Relaxed surfaces of AlF3 (R-3c)

Miller indices refer to the conventional cell with roughly a = 4.9 Å, c = 12.4 Å. A slab's termination, or an adsorbate's site, needn't be the most stable one. Unless it was free, the lattice is the bulk crystal's, which may come from another functional.

A (01-12) slab with CO added as an adsorbate (12 Al, 1 C, 36 F and 1 O atoms), relaxed in r2SCAN with the first 34 atoms held:
50
Lattice="4.8841 5.0264 0 -4.8841 5.0264 0 0 0 24.4244" pbc="T T F"
F -2.014 2.59 5.706
F -2.014 7.617 5.706
F 0.958 1.539 7.11
F -3.605 4.098 7.083
F 1.279 4.098 7.083
F 0.958 6.566 7.11
Al -2.471 2.657 7.305
Al 2.413 2.657 7.305
Al 0.003 0.156 7.61
Al 0.003 5.183 7.61
F -1.084 3.807 7.728
F -1.416 6.218 7.742
F 3.468 6.218 7.742
F -1.084 8.834 7.728
F 2.026 2.72 9.164
F 2.026 7.747 9.164
F -4.379 5.237 9.269
F 0.505 5.237 9.269
F -1.019 1.732 10.64
F -1.417 4.241 10.629
F 3.467 4.241 10.629
F -1.019 6.758 10.64
Al 0 0.281 10.962
Al -2.442 2.794 10.962
Al 2.442 2.794 10.962
Al 0 5.307 10.962
F 1.019 3.856 11.284
F -3.467 6.373 11.295
F 1.417 6.373 11.295
F 1.019 8.882 11.284
F -0.505 5.377 12.656
F 4.379 5.377 12.656
F -2.026 2.867 12.76
F -2.026 7.894 12.76
F -3.475 6.369 14.088
F 1.045 8.934 14.105
F 1.033 3.931 14.231
F 1.4 6.341 14.218
Al -0.031 5.324 14.311
Al -0.003 0.292 14.385
Al -2.449 2.81 14.577
Al 2.439 2.78 14.577
F -1.005 1.712 14.781
F 3.527 4.231 14.81
F -1.33 4.269 14.844
F -0.968 6.713 14.821
F 1.977 2.633 16.191
F 1.967 7.84 16.195
C -4.342 5.276 16.521
O -4.162 5.259 17.622

A (01-12) slab with CO added as an adsorbate (12 Al, 1 C, 36 F and 1 O atoms), relaxed in r2SCAN with the first 34 atoms held:
50
Lattice="4.8841 5.0264 0 -4.8841 5.0264 0 0 0 24.4244" pbc="T T F"
F -2.014 2.59 5.706
F -2.014 7.617 5.706
F 0.958 1.539 7.11
F -3.605 4.098 7.083
F 1.279 4.098 7.083
F 0.958 6.566 7.11
Al -2.471 2.657 7.305
Al 2.413 2.657 7.305
Al 0.003 0.156 7.61
Al 0.003 5.183 7.61
F -1.084 3.807 7.728
F -1.416 6.218 7.742
F 3.468 6.218 7.742
F -1.084 8.834 7.728
F 2.026 2.72 9.164
F 2.026 7.747 9.164
F -4.379 5.237 9.269
F 0.505 5.237 9.269
F -1.019 1.732 10.64
F -1.417 4.241 10.629
F 3.467 4.241 10.629
F -1.019 6.758 10.64
Al 0 0.281 10.962
Al -2.442 2.794 10.962
Al 2.442 2.794 10.962
Al 0 5.307 10.962
F 1.019 3.856 11.284
F -3.467 6.373 11.295
F 1.417 6.373 11.295
F 1.019 8.882 11.284
F -0.505 5.377 12.656
F 4.379 5.377 12.656
F -2.026 2.867 12.76
F -2.026 7.894 12.76
F 1.053 1.82 14.14
F -3.467 4.398 14.129
F 1.407 4.42 14.2
F 1.037 6.832 14.212
Al -0.024 5.437 14.31
Al -0.006 0.413 14.362
Al -2.433 2.941 14.586
Al 2.448 2.932 14.586
F -1.343 1.49 14.792
F -0.962 4.046 14.819
F 3.9 4.024 14.773
F -1.322 6.495 14.844
F -2.866 3.03 16.206
F 2.007 2.978 16.206
O -4.381 5.503 16.401
C -3.958 5.533 17.453

A (01-12) slab (12 Al and 36 F atoms), relaxed in r2SCAN with the first 34 atoms held:
48
Lattice="4.8841 5.0264 0 -4.8841 5.0264 0 0 0 24.4244" pbc="T T F"
F -2.014 2.59 5.706
F -2.014 7.617 5.706
F 0.958 1.539 7.11
F -3.605 4.098 7.083
F 1.279 4.098 7.083
F 0.958 6.566 7.11
Al -2.471 2.657 7.305
Al 2.413 2.657 7.305
Al 0.003 0.156 7.61
Al 0.003 5.183 7.61
F -1.084 3.807 7.728
F -1.416 6.218 7.742
F 3.468 6.218 7.742
F -1.084 8.834 7.728
F 2.026 2.72 9.164
F 2.026 7.747 9.164
F -4.379 5.237 9.269
F 0.505 5.237 9.269
F -1.019 1.732 10.64
F -1.417 4.241 10.629
F 3.467 4.241 10.629
F -1.019 6.758 10.64
Al 0 0.281 10.962
Al -2.442 2.794 10.962
Al 2.442 2.794 10.962
Al 0 5.307 10.962
F 1.019 3.856 11.284
F -3.467 6.373 11.295
F 1.417 6.373 11.295
F 1.019 8.882 11.284
F -0.505 5.377 12.656
F 4.379 5.377 12.656
F -2.026 2.867 12.76
F -2.026 7.894 12.76
F -3.793 3.964 14.201
F 1.091 3.963 14.201
F -3.479 6.375 14.192
F 1.406 6.375 14.19
Al -0.006 0.304 14.316
Al -0.005 5.33 14.315
Al -2.414 2.806 14.622
Al 2.47 2.805 14.622
F -0.968 1.68 14.816
F -1.275 4.24 14.841
F 3.61 4.239 14.843
F -0.967 6.707 14.813
F 2.017 2.741 16.224
F 2.016 7.769 16.223
